Relaxed structures: P63/mmc Os(0001) on P63/mmc Ho(0001)

7 cells of Os(0001) on 4 of Ho(0001), with [41-50] along [11-20]; the film is strained by −0.4% and −0.4% in the plane and +0.3% along its normal. The learned potential PET-MAD placed the film on the substrate, for up to three pairs of terminations. DFT then relaxed up to 6 Å on each side of the interface, with the rest of the substrate held and the rest of the film rigid, and the same atoms of each slab alone.

The interface (Ho20Os42), relaxed in r2SCAN+rVV10:
62
Lattice="7.1894 0 0 -3.5947 6.2262 0 0 0 38.4" pbc="T T F"
Ho 1.798 1.025 6.86
Ho 5.392 1.025 6.86
Ho 0 4.138 6.86
Ho 3.595 4.138 6.86
Ho 0.001 2.072 9.617
Ho 3.595 2.072 9.617
Ho -1.797 5.186 9.617
Ho 1.798 5.186 9.617
Ho 1.797 1.038 12.49
Ho 5.392 1.038 12.49
Ho 0 4.151 12.49
Ho 3.595 4.151 12.49
Ho 0.003 2.078 15.229
Ho 3.595 2.076 15.273
Ho -1.804 5.185 15.275
Ho 1.806 5.186 15.273
Ho 1.782 1.007 18.21
Ho 5.38 1.039 18.22
Ho 3.587 4.148 18.183
Ho 0.049 4.164 18.218
Os 0.479 0.483 20.68
Os 3.149 1.439 20.668
Os 5.681 2.354 20.687
Os 1.093 3.14 20.671
Os -1.077 4.977 20.678
Os 1.579 5.782 20.667
Os 3.616 4.061 20.83
Os 2.079 0.219 22.811
Os 4.641 1.092 22.805
Os 0.019 1.989 22.824
Os 0.525 4.66 22.805
Os 2.568 2.866 22.855
Os -2.017 3.762 22.859
Os 3.095 5.568 22.855
Os 0.535 0.51 24.966
Os 3.103 1.389 24.961
Os 5.667 2.279 24.966
Os 1.038 3.179 24.967
Os 3.61 4.064 24.963
Os -1.004 4.962 24.96
Os 1.549 5.844 24.959
Os 2.074 0.212 27.161
Os 4.642 1.102 27.161
Os 0.02 1.991 27.161
Os 2.588 2.881 27.161
Os -2.034 3.77 27.161
Os 0.534 4.66 27.161
Os 3.101 5.549 27.161
Os 0.533 0.511 29.345
Os 3.101 1.4 29.345
Os 5.669 2.29 29.345
Os 1.047 3.179 29.345
Os 3.615 4.069 29.345
Os -1.007 4.958 29.345
Os 1.56 5.848 29.345
Os 2.074 0.216 31.437
Os 4.642 1.106 31.437
Os 0.02 1.995 31.437
Os 2.588 2.885 31.437
Os -2.034 3.774 31.437
Os 0.533 4.663 31.437
Os 3.101 5.553 31.437

The strained slab of P63/mmc Os(0001) alone (Os42), relaxed in r2SCAN+rVV10:
42
Lattice="7.1894 0 0 -3.5947 6.2262 0 0 0 24" pbc="T T F"
Os 0.523 0.506 6.654
Os 3.091 1.395 6.654
Os 5.659 2.285 6.654
Os 1.037 3.174 6.654
Os 3.604 4.064 6.654
Os -1.017 4.953 6.654
Os 1.55 5.843 6.654
Os 2.066 0.211 8.734
Os 4.633 1.101 8.734
Os 0.011 1.99 8.734
Os 2.579 2.88 8.734
Os -2.043 3.769 8.734
Os 0.525 4.659 8.734
Os 3.093 5.548 8.734
Os 0.524 0.506 10.887
Os 3.092 1.395 10.887
Os 5.66 2.285 10.887
Os 1.038 3.174 10.887
Os 3.605 4.064 10.887
Os -1.016 4.953 10.887
Os 1.551 5.843 10.887
Os 2.07 0.211 13.08
Os 4.638 1.101 13.08
Os 0.016 1.99 13.08
Os 2.584 2.88 13.08
Os -2.038 3.769 13.08
Os 0.529 4.659 13.08
Os 3.097 5.548 13.08
Os 0.529 0.51 15.264
Os 3.097 1.399 15.264
Os 5.665 2.288 15.264
Os 1.043 3.178 15.264
Os 3.61 4.067 15.264
Os -1.011 4.957 15.264
Os 1.556 5.846 15.264
Os 2.07 0.215 17.356
Os 4.638 1.104 17.356
Os 0.016 1.994 17.356
Os 2.583 2.883 17.356
Os -2.038 3.773 17.356
Os 0.529 4.662 17.356
Os 3.097 5.552 17.356
